Relaxed structures: Cmcm Fe3Al2Si4(001) on Fm-3m Cu(100)

4 cells of Fe3Al2Si4(001) on 14 of Cu(100), with [310] along [01-2]; the film is strained by +3.7% and −1.9% in the plane and −0.2% along its normal. The learned potential PET-MAD placed the film on the substrate, for up to three pairs of terminations. DFT then relaxed up to 6 Å on each side of the interface, with the rest of the substrate held and the rest of the film rigid, and the same atoms of each slab alone.

The interface (24 Al, 98 Cu, 36 Fe and 48 Si atoms), relaxed in r2SCAN+rVV10:
206
Lattice="2.5239 7.5718 0 -10.0957 5.0479 0 0 0 40.32" pbc="T T F"
Cu -2.524 2.523 7.259
Cu 0 2.523 7.259
Cu -7.572 5.047 7.259
Cu -5.048 5.047 7.259
Cu -2.524 5.047 7.259
Cu 0 5.047 7.259
Cu -7.572 7.57 7.259
Cu -5.048 7.57 7.259
Cu -2.524 7.57 7.259
Cu 0 7.57 7.259
Cu 2.524 7.571 7.259
Cu -7.572 10.095 7.259
Cu -5.048 10.094 7.259
Cu -2.524 10.094 7.259
Cu -1.263 1.261 8.977
Cu -6.31 3.784 8.977
Cu -3.787 3.784 8.977
Cu -1.263 3.784 8.977
Cu 1.261 3.784 8.977
Cu -8.834 6.308 8.977
Cu -6.31 6.308 8.977
Cu -3.787 6.308 8.977
Cu -1.263 6.308 8.977
Cu 1.261 6.308 8.977
Cu -6.31 8.832 8.977
Cu -3.787 8.832 8.977
Cu -1.263 8.832 8.977
Cu -6.31 11.356 8.977
Cu 0.001 0.001 10.755
Cu -5.047 2.525 10.755
Cu -2.523 2.525 10.755
Cu 0.001 2.525 10.755
Cu -7.571 5.049 10.755
Cu -5.047 5.049 10.755
Cu -2.523 5.049 10.755
Cu 0.001 5.049 10.755
Cu -7.571 7.573 10.755
Cu -5.047 7.573 10.755
Cu -2.523 7.573 10.755
Cu 0.001 7.573 10.755
Cu -7.571 10.097 10.755
Cu -5.047 10.097 10.755
Cu -1.262 1.262 12.508
Cu -6.31 3.786 12.508
Cu -3.786 3.786 12.508
Cu -1.262 3.786 12.508
Cu 1.262 3.786 12.508
Cu -8.834 6.31 12.508
Cu -6.31 6.31 12.508
Cu -3.786 6.31 12.508
Cu -1.262 6.31 12.508
Cu 1.262 6.31 12.508
Cu -6.31 8.834 12.508
Cu -3.786 8.834 12.508
Cu -1.262 8.834 12.508
Cu -6.31 11.358 12.508
Cu 0 0.005 14.339
Cu -2.5 2.512 14.274
Cu 0.032 2.511 14.279
Cu -7.611 4.989 14.311
Cu -5.094 5.002 14.26
Cu -2.512 5.058 14.282
Cu 0.035 5.111 14.277
Cu -7.568 7.567 14.301
Cu -5.074 7.584 14.286
Cu -2.536 7.585 14.268
Cu 0.02 7.608 14.291
Cu -2.565 10.043 14.276
Cu -7.541 10.141 14.317
Cu -5.077 10.069 14.325
Cu -3.838 3.691 15.936
Cu -1.155 3.835 15.947
Cu -3.858 6.299 15.934
Cu -6.354 6.196 16.026
Cu -1.239 6.455 16.045
Cu -8.779 8.92 16.015
Cu -1.252 1.304 16.134
Cu -6.361 3.638 16.112
Cu -8.813 6.304 16.115
Cu -6.315 8.816 16.142
Cu -1.275 8.842 16.091
Cu 1.227 6.412 16.179
Cu -3.776 8.743 16.188
Cu -6.35 11.342 16.266
Cu -2.557 5.052 17.392
Cu -2.434 2.731 17.766
Cu 0.119 2.8 17.757
Cu -4.95 4.72 17.794
Cu -5.101 7.291 17.765
Cu -7.559 7.477 17.908
Cu 0.038 0.184 18.028
Cu -7.415 5 18.012
Cu -2.49 9.838 18.042
Cu -5.059 9.967 18.043
Cu -7.88 10.088 18.013
Cu -0.241 5.357 18.055
Cu -2.568 7.289 18.201
Cu -0.193 7.934 18.153
Si -0.841 1.782 19.535
Si -6.306 11.343 19.503
Si -2.409 5.021 19.59
Si -4.149 8.373 19.561
Si -5.465 5.841 19.677
Si 1.03 6.662 19.652
Si -7.056 8.777 19.72
Si -3.485 2.331 19.775
Al -5.881 3.322 20.272
Al -7.894 6.38 20.343
Al 0.429 4.348 20.406
Al -1.347 7.53 20.54
Fe -9.984 5.213 20.834
Fe -3.589 6.516 20.807
Fe -1.76 3.318 20.886
Fe -5.415 9.696 20.878
Si -1.789 1.189 22.042
Fe -3.873 2.138 22.041
Si 0.363 2.272 22.017
Si -7.819 4.224 21.992
Si -3.703 4.386 21.954
Fe -5.785 5.344 21.951
Fe 0.532 6.528 22.023
Si -5.585 7.568 21.989
Fe -7.704 8.483 21.966
Si -3.393 8.62 22.028
Si -7.443 10.701 22.001
Si -1.51 5.421 22.091
Fe -3.614 6.478 23.242
Fe -1.727 3.312 23.279
Fe -9.931 5.208 23.257
Fe -5.511 9.648 23.267
Al -5.774 3.217 23.356
Al 0.541 4.448 23.39
Al -7.669 6.373 23.363
Al -1.356 7.621 23.404
Si -5.431 5.511 24.345
Si -3.553 2.351 24.374
Si 0.87 6.757 24.364
Si -7.324 8.665 24.355
Si -1.113 1.566 24.643
Si -3.009 4.726 24.629
Si -4.896 7.885 24.627
Si -6.793 11.038 24.64
Al -0.761 3.878 25.576
Al -8.964 5.771 25.576
Al -2.654 7.033 25.576
Al -4.547 10.188 25.576
Fe -4.819 3.762 25.735
Fe 1.491 5.024 25.735
Fe -6.712 6.917 25.735
Fe -0.402 8.179 25.735
Fe -0.751 1.758 26.971
Si -2.879 2.675 26.974
Si -6.922 4.804 26.968
Fe -2.644 4.913 26.971
Si -4.772 5.83 26.974
Si -0.612 6.066 26.968
Si 1.538 7.092 26.974
Si -8.815 7.959 26.968
Fe -4.537 8.068 26.971
Si -6.665 8.985 26.974
Si -2.505 9.221 26.968
Fe -6.429 11.223 26.971
Fe -4.813 3.757 28.21
Fe 1.497 5.019 28.21
Fe -6.706 6.912 28.21
Fe -0.396 8.174 28.21
Al -0.758 3.877 28.365
Al -8.961 5.769 28.365
Al -2.651 7.031 28.365
Al -4.544 10.186 28.365
Si -1.092 1.579 29.33
Si -2.985 4.734 29.33
Si -4.878 7.888 29.33
Si -6.771 11.043 29.33
Si -3.533 2.351 29.584
Si -5.425 5.506 29.584
Si 0.884 6.768 29.584
Si -7.318 8.661 29.584
Al -5.784 3.199 30.508
Al 0.526 4.461 30.508
Al -7.677 6.354 30.508
Al -1.367 7.616 30.508
Fe -1.728 3.323 30.664
Fe -9.931 5.216 30.664
Fe -3.621 6.478 30.664
Fe -5.514 9.633 30.664
Fe -3.907 2.155 31.857
Fe -5.8 5.31 31.857
Fe 0.51 6.572 31.857
Fe -7.693 8.465 31.857
Si 0.339 2.304 31.966
Si -7.864 4.197 31.966
Si -1.554 5.459 31.966
Si -3.447 8.614 31.966
Si -1.82 1.203 32.227
Si -3.713 4.358 32.227
Si -5.606 7.513 32.227
Si -7.499 10.668 32.227
Fe -1.65 3.355 32.993
Fe -9.852 5.248 32.993
Fe -3.543 6.51 32.993
Fe -5.436 9.665 32.993
Al -5.822 3.241 33.226
Al 0.488 4.503 33.226
Al -7.715 6.396 33.226
Al -1.405 7.658 33.226

The strained slab of Cmcm Fe3Al2Si4(001) alone (24 Al, 36 Fe and 48 Si atoms), relaxed in r2SCAN+rVV10:
108
Lattice="2.5239 7.5718 0 -10.0957 5.0479 0 0 0 26.88" pbc="T T F"
Si -0.801 1.736 6.581
Si -3.56 2.362 6.621
Si -2.69 4.893 6.583
Si -5.454 5.517 6.621
Si 0.856 6.78 6.62
Si -4.584 8.048 6.582
Si -7.347 8.672 6.621
Si -6.475 11.204 6.583
Al -5.877 3.174 7.454
Al 0.433 4.436 7.453
Al -7.77 6.329 7.453
Al -1.46 7.591 7.454
Fe -1.779 3.292 7.783
Fe -9.982 5.186 7.783
Fe -3.672 6.447 7.783
Fe -5.565 9.602 7.783
Si -1.847 1.2 8.957
Fe -3.916 2.142 9.01
Si 0.349 2.258 9.02
Si -7.854 4.151 9.023
Si -3.739 4.355 8.957
Fe -5.809 5.297 9.01
Si -1.544 5.412 9.022
Fe 0.501 6.559 9.01
Si -5.633 7.51 8.957
Fe -7.702 8.452 9.01
Si -3.437 8.568 9.022
Si -7.525 10.665 8.957
Fe -1.753 3.299 10.222
Fe -9.955 5.192 10.222
Fe -3.645 6.454 10.222
Fe -5.538 9.609 10.222
Al -5.797 3.186 10.376
Al 0.513 4.447 10.376
Al -7.69 6.341 10.376
Al -1.38 7.603 10.376
Si -3.57 2.329 11.35
Si -5.463 5.484 11.35
Si 0.847 6.746 11.35
Si -7.356 8.639 11.35
Si -1.133 1.554 11.614
Si -3.026 4.708 11.614
Si -4.919 7.863 11.614
Si -6.812 11.018 11.614
Al -0.777 3.862 12.563
Al -8.98 5.755 12.563
Al -2.67 7.017 12.563
Al -4.563 10.172 12.563
Fe -4.835 3.745 12.721
Fe 1.474 5.008 12.721
Fe -6.728 6.9 12.721
Fe -0.418 8.162 12.721
Fe -0.767 1.742 13.958
Si -2.895 2.659 13.96
Si -6.938 4.788 13.955
Fe -2.66 4.897 13.958
Si -4.788 5.814 13.96
Si -0.628 6.05 13.955
Si 1.522 7.076 13.96
Si -8.831 7.943 13.955
Fe -4.553 8.052 13.958
Si -6.681 8.969 13.96
Si -2.521 9.205 13.955
Fe -6.446 11.206 13.958
Fe -4.829 3.741 15.196
Fe 1.48 5.003 15.196
Fe -6.722 6.896 15.196
Fe -0.412 8.157 15.196
Al -0.774 3.86 15.351
Al -8.977 5.753 15.351
Al -2.667 7.015 15.351
Al -4.56 10.17 15.351
Si -1.108 1.562 16.316
Si -3.001 4.717 16.316
Si -4.894 7.872 16.316
Si -6.787 11.027 16.316
Si -3.549 2.335 16.571
Si -5.441 5.49 16.571
Si 0.868 6.752 16.571
Si -7.335 8.645 16.571
Al -5.8 3.182 17.494
Al 0.51 4.444 17.494
Al -7.693 6.337 17.494
Al -1.383 7.599 17.494
Fe -1.744 3.307 17.65
Fe -9.947 5.2 17.65
Fe -3.637 6.462 17.65
Fe -5.53 9.617 17.65
Fe -3.923 2.139 18.844
Fe -5.816 5.294 18.844
Fe 0.494 6.556 18.844
Fe -7.709 8.449 18.844
Si 0.323 2.288 18.952
Si -7.88 4.181 18.952
Si -1.57 5.442 18.952
Si -3.463 8.597 18.952
Si -1.836 1.187 19.213
Si -3.729 4.342 19.213
Si -5.622 7.497 19.213
Si -7.515 10.652 19.213
Fe -1.666 3.339 19.979
Fe -9.868 5.232 19.979
Fe -3.559 6.494 19.979
Fe -5.452 9.649 19.979
Al -5.838 3.225 20.212
Al 0.471 4.487 20.212
Al -7.731 6.38 20.212
Al -1.422 7.641 20.212

The interface (24 Al, 98 Cu, 36 Fe and 48 Si atoms), relaxed in r2SCAN+rVV10:
206
Lattice="2.5239 7.5718 0 -10.0957 5.0479 0 0 0 40.32" pbc="T T F"
Cu -2.524 2.523 7.272
Cu 0 2.523 7.272
Cu -7.572 5.047 7.272
Cu -5.048 5.047 7.272
Cu -2.524 5.047 7.272
Cu 0 5.047 7.272
Cu -7.572 7.57 7.272
Cu -5.048 7.57 7.272
Cu -2.524 7.57 7.272
Cu 0 7.57 7.272
Cu 2.524 7.571 7.272
Cu -7.572 10.095 7.272
Cu -5.048 10.094 7.272
Cu -2.524 10.094 7.272
Cu -1.263 1.261 8.99
Cu -6.31 3.784 8.99
Cu -3.787 3.784 8.99
Cu -1.263 3.784 8.99
Cu 1.261 3.784 8.99
Cu -8.834 6.308 8.99
Cu -6.31 6.308 8.99
Cu -3.787 6.308 8.99
Cu -1.263 6.308 8.99
Cu 1.261 6.308 8.99
Cu -6.31 8.832 8.99
Cu -3.787 8.832 8.99
Cu -1.263 8.832 8.99
Cu -6.31 11.356 8.99
Cu 0.001 0.001 10.768
Cu -5.047 2.525 10.768
Cu -2.523 2.525 10.768
Cu 0.001 2.525 10.768
Cu -7.571 5.049 10.768
Cu -5.047 5.049 10.768
Cu -2.523 5.049 10.768
Cu 0.001 5.049 10.768
Cu -7.571 7.573 10.768
Cu -5.047 7.573 10.768
Cu -2.523 7.573 10.768
Cu 0.001 7.573 10.768
Cu -7.571 10.097 10.768
Cu -5.047 10.097 10.768
Cu -1.262 1.262 12.521
Cu -6.31 3.786 12.521
Cu -3.786 3.786 12.521
Cu -1.262 3.786 12.521
Cu 1.262 3.786 12.521
Cu -8.834 6.31 12.521
Cu -6.31 6.31 12.521
Cu -3.786 6.31 12.521
Cu -1.262 6.31 12.521
Cu 1.262 6.31 12.521
Cu -6.31 8.834 12.521
Cu -3.786 8.834 12.521
Cu -1.262 8.834 12.521
Cu -6.31 11.358 12.521
Cu -2.544 2.484 14.299
Cu -0.021 2.49 14.266
Cu -5.039 2.558 14.265
Cu -7.572 5.021 14.304
Cu 0.015 5.04 14.296
Cu -5.067 5.074 14.289
Cu -2.509 5.058 14.308
Cu -0.014 7.547 14.289
Cu 2.489 7.519 14.295
Cu -7.544 7.563 14.26
Cu -5.02 7.627 14.345
Cu -2.509 7.603 14.342
Cu -7.567 10.079 14.278
Cu -5.027 10.125 14.345
Cu -8.874 6.269 15.923
Cu -1.249 3.727 15.98
Cu -3.822 3.751 16.026
Cu -3.795 6.297 16.015
Cu -8.775 8.741 16.032
Cu -1.356 1.123 16.093
Cu 1.261 6.217 16.142
Cu -1.169 6.342 16.121
Cu -6.339 6.379 16.096
Cu -6.336 8.876 16.073
Cu -3.606 9.088 16.133
Cu -6.398 11.284 16.128
Cu -6.282 3.915 16.177
Cu -1.253 8.841 16.2
Cu -4.86 7.824 17.529
Cu -0.017 2.342 17.588
Cu -2.528 4.99 17.602
Cu -7.808 5.118 17.642
Cu 0.071 4.797 17.808
Cu -2.487 2.613 17.909
Cu -2.528 7.363 17.907
Cu 2.375 7.457 17.973
Cu -7.623 9.811 17.988
Cu -5.026 10.189 18.035
Cu -4.833 3.319 18.21
Cu -5.173 5.625 18.245
Cu -0.087 7.714 18.169
Cu -7.103 7.359 18.314
Al -1.095 5.874 19.528
Al -2.978 9.045 19.508
Al -9.138 7.895 19.588
Fe -1.147 1.606 19.714
Al -7.017 4.551 19.667
Fe -3.234 4.734 19.779
Fe -5.066 7.893 19.798
Fe -6.7 11.094 19.761
Si 1.289 7.023 20.257
Si -3.205 2.538 20.361
Si -7.04 8.967 20.572
Si -5.088 5.779 20.794
Fe -5.253 3.493 20.946
Si -1.128 3.697 20.932
Fe 0.937 4.897 20.874
Si -9.229 5.6 20.857
Fe -7.199 6.731 20.939
Si -2.973 6.858 20.876
Fe -0.849 7.907 20.858
Si -4.855 9.964 20.971
Fe -1.202 1.566 22.106
Fe -3.143 4.725 22.149
Fe -6.884 11.026 22.138
Fe -5.003 7.858 22.171
Al -7.169 4.598 22.315
Al -0.882 5.866 22.299
Al -9.059 7.771 22.281
Al -2.704 8.995 22.275
Si -4.926 3.725 23.226
Si 1.389 5.033 23.178
Si -6.831 6.902 23.221
Si -0.463 8.165 23.168
Si -2.495 2.963 23.442
Si 1.925 7.386 23.449
Si -4.405 6.11 23.499
Si -6.295 9.275 23.472
Al -0.27 2.118 24.431
Al -2.17 5.266 24.446
Al -4.046 8.428 24.431
Al -5.958 11.576 24.448
Fe -6.21 5.142 24.623
Fe 0.109 6.414 24.607
Fe -8.106 8.314 24.609
Fe -1.761 9.548 24.605
Fe -2.156 3.153 25.839
Si -4.285 4.071 25.842
Si -0.125 4.307 25.837
Si -8.328 6.2 25.837
Fe -4.049 6.308 25.839
Si -6.178 7.226 25.842
Si -2.018 7.462 25.837
Fe 2.261 7.57 25.839
Si 0.132 8.488 25.842
Fe -5.942 9.463 25.839
Si -8.07 10.381 25.842
Si -3.911 10.617 25.837
Fe -6.219 5.152 27.078
Fe 0.091 6.414 27.078
Fe -8.112 8.307 27.078
Fe -1.802 9.569 27.078
Al -0.271 2.117 27.233
Al -2.164 5.272 27.233
Al -4.057 8.427 27.233
Al -5.95 11.582 27.233
Si -2.511 2.969 28.192
Si -4.404 6.124 28.192
Si 1.906 7.386 28.192
Si -6.297 9.279 28.192
Si -4.955 3.737 28.431
Si 1.355 4.999 28.431
Si -6.848 6.892 28.431
Si -0.538 8.154 28.431
Al -7.189 4.589 29.408
Al -0.879 5.851 29.408
Al -9.082 7.744 29.408
Al -2.772 9.006 29.408
Fe -1.244 1.565 29.547
Fe -3.137 4.72 29.547
Fe -5.03 7.875 29.547
Fe -6.923 11.03 29.547
Si -3.232 2.617 30.765
Fe -5.315 3.551 30.774
Si -1.029 3.662 30.78
Fe 0.995 4.813 30.774
Si -9.232 5.555 30.78
Si -5.125 5.772 30.765
Fe -7.208 6.706 30.774
Si -2.922 6.817 30.78
Si 1.185 7.034 30.765
Fe -0.898 7.968 30.774
Si -7.018 8.927 30.765
Si -4.815 9.972 30.78
Fe -1.241 1.533 31.971
Fe -3.134 4.688 31.971
Fe -5.027 7.843 31.971
Fe -6.92 10.998 31.971
Al -7.24 4.576 32.321
Al -0.93 5.838 32.321
Al -9.133 7.731 32.321
Al -2.823 8.993 32.321
Si -2.144 3.146 33.138
Si -4.906 3.782 33.133
Si 1.404 5.045 33.133
Si -4.037 6.301 33.138
Si -6.799 6.937 33.133
Si 2.273 7.563 33.138
Si -0.489 8.199 33.133
Si -5.93 9.455 33.138

The strained slab of Cmcm Fe3Al2Si4(001) alone (24 Al, 36 Fe and 48 Si atoms), relaxed in r2SCAN+rVV10:
108
Lattice="2.5239 7.5718 0 -10.0957 5.0479 0 0 0 26.88" pbc="T T F"
Al -7.168 4.649 6.59
Al -0.858 5.91 6.59
Al -9.059 7.801 6.591
Al -2.749 9.063 6.591
Fe -1.095 1.585 6.929
Fe -2.989 4.741 6.929
Fe -4.881 7.895 6.929
Fe -6.775 11.051 6.929
Si -3.175 2.58 7.683
Si -5.069 5.734 7.682
Si 1.241 6.996 7.682
Si -6.961 8.89 7.683
Si -0.995 3.714 7.795
Si -9.199 5.606 7.799
Si -2.889 6.868 7.799
Si -4.781 10.024 7.795
Fe -5.257 3.54 7.984
Fe 1.052 4.802 7.984
Fe -7.151 6.696 7.984
Fe -0.841 7.957 7.984
Fe -1.193 1.558 9.21
Fe -3.086 4.713 9.21
Fe -4.979 7.868 9.21
Fe -6.872 11.023 9.21
Al -7.141 4.577 9.335
Al -0.831 5.839 9.335
Al -9.034 7.733 9.335
Al -2.724 8.994 9.335
Si -4.896 3.731 10.272
Si 1.414 4.993 10.272
Si -6.789 6.886 10.273
Si -0.479 8.148 10.273
Si -2.476 2.957 10.549
Si -4.369 6.112 10.548
Si 1.941 7.374 10.549
Si -6.262 9.267 10.549
Al -0.233 2.115 11.5
Al -2.126 5.27 11.5
Al -4.019 8.425 11.5
Al -5.912 11.579 11.5
Fe -6.165 5.138 11.689
Fe 0.145 6.401 11.689
Fe -8.058 8.293 11.689
Fe -1.748 9.556 11.689
Fe -2.121 3.149 12.914
Si -4.249 4.066 12.917
Si -0.089 4.302 12.911
Si -8.292 6.195 12.911
Fe -4.013 6.303 12.914
Si -6.142 7.221 12.917
Si -1.982 7.457 12.911
Fe 2.296 7.565 12.914
Si 0.168 8.483 12.917
Fe -5.907 9.458 12.914
Si -8.035 10.376 12.917
Si -3.875 10.612 12.911
Fe -6.183 5.147 14.153
Fe 0.127 6.409 14.153
Fe -8.076 8.302 14.153
Fe -1.766 9.564 14.153
Al -0.235 2.112 14.307
Al -2.128 5.267 14.307
Al -4.021 8.422 14.307
Al -5.914 11.577 14.307
Si -2.475 2.965 15.267
Si -4.368 6.119 15.267
Si 1.941 7.381 15.267
Si -6.261 9.274 15.267
Si -4.92 3.732 15.505
Si 1.39 4.994 15.505
Si -6.813 6.887 15.505
Si -0.503 8.149 15.505
Al -7.154 4.585 16.483
Al -0.844 5.846 16.483
Al -9.047 7.739 16.483
Al -2.737 9.001 16.483
Fe -1.208 1.56 16.622
Fe -3.101 4.715 16.622
Fe -4.994 7.87 16.622
Fe -6.887 11.025 16.622
Si -3.197 2.612 17.839
Fe -5.279 3.546 17.849
Fe 1.031 4.808 17.849
Si -5.09 5.767 17.839
Fe -7.172 6.701 17.849
Si 1.22 7.029 17.839
Fe -0.862 7.963 17.849
Si -6.983 8.922 17.839
Si -0.993 3.657 17.855
Si -9.196 5.551 17.855
Si -2.886 6.812 17.855
Si -4.779 9.967 17.855
Fe -1.205 1.528 19.046
Fe -3.098 4.683 19.046
Fe -4.991 7.838 19.046
Fe -6.884 10.993 19.046
Al -7.204 4.571 19.396
Al -0.894 5.833 19.396
Al -9.097 7.726 19.396
Al -2.787 8.988 19.396
Si -2.108 3.141 20.213
Si -4.87 3.778 20.208
Si 1.44 5.04 20.208
Si -4.001 6.296 20.213
Si -6.763 6.933 20.208
Si 2.308 7.558 20.213
Si -0.453 8.195 20.208
Si -5.894 9.451 20.213

The interface (24 Al, 98 Cu, 36 Fe and 48 Si atoms), relaxed in r2SCAN+rVV10:
206
Lattice="2.5239 7.5718 0 -10.0957 5.0479 0 0 0 40.32" pbc="T T F"
Cu -2.524 2.523 7.021
Cu 0 2.523 7.021
Cu -7.572 5.047 7.021
Cu -5.048 5.047 7.021
Cu -2.524 5.047 7.021
Cu 0 5.047 7.021
Cu -7.572 7.57 7.021
Cu -5.048 7.57 7.021
Cu -2.524 7.57 7.021
Cu 0 7.57 7.021
Cu 2.524 7.571 7.021
Cu -7.572 10.095 7.021
Cu -5.048 10.094 7.021
Cu -2.524 10.094 7.021
Cu -1.263 1.261 8.739
Cu -6.31 3.784 8.739
Cu -3.787 3.784 8.739
Cu -1.263 3.784 8.739
Cu 1.261 3.784 8.739
Cu -8.834 6.308 8.739
Cu -6.31 6.308 8.739
Cu -3.787 6.308 8.739
Cu -1.263 6.308 8.739
Cu 1.261 6.308 8.739
Cu -6.31 8.832 8.739
Cu -3.787 8.832 8.739
Cu -1.263 8.832 8.739
Cu -6.31 11.356 8.739
Cu 0.001 0.001 10.516
Cu -5.047 2.525 10.516
Cu -2.523 2.525 10.516
Cu 0.001 2.525 10.516
Cu -7.571 5.049 10.516
Cu -5.047 5.049 10.516
Cu -2.523 5.049 10.516
Cu 0.001 5.049 10.516
Cu -7.571 7.573 10.516
Cu -5.047 7.573 10.516
Cu -2.523 7.573 10.516
Cu 0.001 7.573 10.516
Cu -7.571 10.097 10.516
Cu -5.047 10.097 10.516
Cu -1.262 1.262 12.27
Cu -6.31 3.786 12.27
Cu -3.786 3.786 12.27
Cu -1.262 3.786 12.27
Cu 1.262 3.786 12.27
Cu -8.834 6.31 12.27
Cu -6.31 6.31 12.27
Cu -3.786 6.31 12.27
Cu -1.262 6.31 12.27
Cu 1.262 6.31 12.27
Cu -6.31 8.834 12.27
Cu -3.786 8.834 12.27
Cu -1.262 8.834 12.27
Cu -6.31 11.358 12.27
Cu -5.05 2.529 14.04
Cu -2.527 2.507 14.02
Cu 0.01 2.505 14.047
Cu -5.048 5.057 14.04
Cu -2.528 5.056 14.024
Cu -7.562 7.561 14.041
Cu -5.057 7.598 14.027
Cu -2.531 7.612 14.016
Cu -5.058 10.087 14.045
Cu -7.558 12.607 14.037
Cu -7.582 5.043 14.055
Cu 0.017 5.04 14.078
Cu 0.015 7.578 14.06
Cu -7.561 10.072 14.053
Cu -1.32 6.369 15.729
Cu -1.234 1.244 15.85
Cu -1.313 3.73 15.765
Cu -6.31 3.764 15.773
Cu -3.766 3.811 15.793
Cu 1.336 6.329 15.825
Cu -6.286 6.35 15.775
Cu -3.783 6.379 15.777
Cu -8.774 8.77 15.801
Cu -3.82 8.835 15.836
Cu -1.258 8.89 15.835
Cu -6.314 11.297 15.842
Cu -8.85 6.254 15.856
Cu -6.279 8.823 15.919
Cu -0.08 5.039 17.253
Cu -7.507 4.989 17.481
Cu -4.942 5.178 17.461
Cu -5.099 2.598 17.574
Cu -7.486 7.444 17.627
Cu -2.594 7.579 17.598
Cu -0.008 7.595 17.579
Cu 0.048 2.427 17.654
Cu -2.459 2.615 17.661
Cu -2.555 5.141 17.698
Cu -7.566 10.008 17.77
Cu -5.107 10.081 17.756
Cu -7.506 12.525 17.806
Cu -5.048 7.557 17.95
Si -5.975 4.139 19.122
Si 0.779 5.989 19.095
Si -1.316 8.911 19.075
Al -0.975 3.987 19.252
Si -8.615 8.375 19.382
Al -3.841 9.064 19.637
Al -8.151 5.391 19.746
Al -1.868 6.515 19.832
Fe -6.372 8.915 19.763
Fe -4.077 5.393 19.967
Fe -2.171 2.215 20.21
Fe -7.611 11.68 20.257
Si -5.817 6.813 20.443
Si -0.028 1.322 20.969
Si -4.185 3.29 21.115
Si -5.605 10.672 21.063
Si 0.423 7.691 21.239
Fe -6.2 4.441 21.301
Fe 0.11 5.452 21.257
Fe -7.944 7.303 21.285
Fe -1.806 8.566 21.32
Si -7.814 9.607 21.405
Si -1.962 4.269 21.487
Si -3.785 7.297 21.621
Fe -5.836 8.536 22.386
Fe -3.873 5.233 22.539
Al -3.649 9.73 22.549
Fe -2.1 2.161 22.559
Al 0.2 3.28 22.612
Al -8.112 5.238 22.621
Fe -7.805 11.682 22.568
Al -1.65 6.468 22.688
Si -5.796 4.4 23.6
Si 0.526 5.612 23.624
Si -7.637 7.526 23.576
Si -1.423 8.783 23.624
Si -5.247 6.739 23.786
Si -3.357 3.552 23.922
Si 1.048 8.004 23.905
Si -7.134 9.916 23.877
Al -1.111 2.742 24.836
Al -3.003 5.897 24.836
Al -4.896 9.052 24.836
Al -6.789 12.207 24.836
Fe -5.169 2.626 24.994
Fe 1.141 3.888 24.994
Fe -7.061 5.781 24.994
Fe -0.752 7.043 24.994
Fe -1.1 0.622 26.231
Si -7.271 3.668 26.228
Fe -2.993 3.777 26.231
Si -5.122 4.694 26.234
Si -0.962 4.93 26.228
Si 1.188 5.956 26.234
Si -9.164 6.823 26.228
Fe -4.886 6.932 26.231
Si -7.014 7.849 26.234
Si -2.855 8.085 26.228
Si -0.705 9.111 26.234
Fe -6.779 10.087 26.231
Fe -5.163 2.621 27.47
Fe 1.147 3.883 27.47
Fe -7.056 5.776 27.47
Fe -0.746 7.038 27.47
Al -1.108 2.741 27.624
Al -3.001 5.896 27.624
Al -4.894 9.05 27.624
Al -6.786 12.205 27.624
Si -3.345 3.594 28.58
Si -5.238 6.749 28.58
Si 1.072 8.011 28.58
Si -7.131 9.904 28.58
Si -5.794 4.359 28.838
Si 0.516 5.621 28.838
Si -7.687 7.513 28.838
Si -1.377 8.775 28.838
Al 0.171 3.321 29.819
Al -8.031 5.214 29.819
Al -1.721 6.476 29.819
Al -3.614 9.63 29.819
Fe -2.083 2.191 29.914
Fe -3.976 5.346 29.914
Fe -5.869 8.5 29.914
Fe -7.762 11.655 29.914
Fe -6.135 4.175 31.15
Fe 0.175 5.437 31.15
Fe -8.028 7.33 31.15
Fe -1.718 8.592 31.15
Si 0.033 1.167 31.278
Si -4.01 3.247 31.309
Si -1.861 4.322 31.278
Si -5.903 6.402 31.309
Si -3.753 7.477 31.278
Si 0.407 7.664 31.309
Si -7.796 9.557 31.309
Si -5.646 10.632 31.278
Fe -2.007 2.195 32.273
Fe -3.9 5.35 32.273
Fe -5.793 8.505 32.273
Fe -7.686 11.66 32.273
Al 0.166 3.338 32.722
Al -8.037 5.231 32.722
Al -1.727 6.493 32.722
Al -3.62 9.648 32.722
Si -5.627 4.515 33.405
Si 0.683 5.777 33.405
Si -7.52 7.67 33.405
Si -1.21 8.932 33.405
